Relaxed structures: Fm-3m Ca(110) on Pm-3m SrHg(110)

2 cells of Ca(110) on 2 of SrHg(110), with [1-12] along [1-11]; the film is strained by +0.5% and +0.5% in the plane and −0.1% along its normal. The learned potential PET-MAD placed the film on the substrate, for up to three pairs of terminations. DFT then relaxed up to 6 Å on each side of the interface, with the rest of the substrate held and the rest of the film rigid, and the same atoms of each slab alone.

The interface (Ca12Hg10Sr10), relaxed in r2SCAN+rVV10:
32
Lattice="3.9486 5.5842 0 -3.9486 5.5842 0 0 0 38.4" pbc="T T F"
Sr -0.003 5.582 7.605
Sr 3.945 5.582 7.605
Hg 1.966 2.789 7.781
Hg 1.966 8.374 7.781
Hg -1.975 5.586 10.373
Hg 1.973 5.586 10.373
Sr 0 2.791 10.465
Sr 0 8.375 10.465
Sr 0 0 13.219
Hg -1.974 2.792 13.219
Hg 1.974 2.792 13.219
Sr 0 5.584 13.219
Sr 0.008 2.796 16.002
Hg -1.968 5.583 16.011
Hg 1.97 5.603 15.998
Sr -0.001 8.383 16.005
Sr -0.003 0.014 18.764
Hg -1.967 2.813 18.79
Hg 1.979 2.808 18.803
Sr 0.003 5.596 18.766
Ca 0.011 2.803 21.267
Ca 0.017 8.4 21.264
Ca -1.965 5.599 23.018
Ca 1.983 5.597 23.014
Ca 0.002 2.813 25.044
Ca 0.003 8.394 25.042
Ca -1.979 5.603 26.981
Ca 1.969 5.603 26.981
Ca -0.012 2.805 28.915
Ca -0.012 8.389 28.915
Ca -1.992 5.597 30.795
Ca 1.957 5.597 30.795

The strained slab of Fm-3m Ca(110) alone (Ca12), relaxed in r2SCAN+rVV10:
12
Lattice="3.9486 5.5842 0 -3.9486 5.5842 0 0 0 23.04" pbc="T T F"
Ca -0.011 2.807 6.734
Ca -0.011 8.386 6.737
Ca -1.981 5.597 8.602
Ca 1.967 5.597 8.602
Ca -0.003 2.811 10.52
Ca -0.002 8.394 10.523
Ca -1.979 5.603 12.492
Ca 1.969 5.603 12.492
Ca -0.012 2.805 14.426
Ca -0.012 8.389 14.426
Ca -1.992 5.597 16.306
Ca 1.957 5.597 16.306
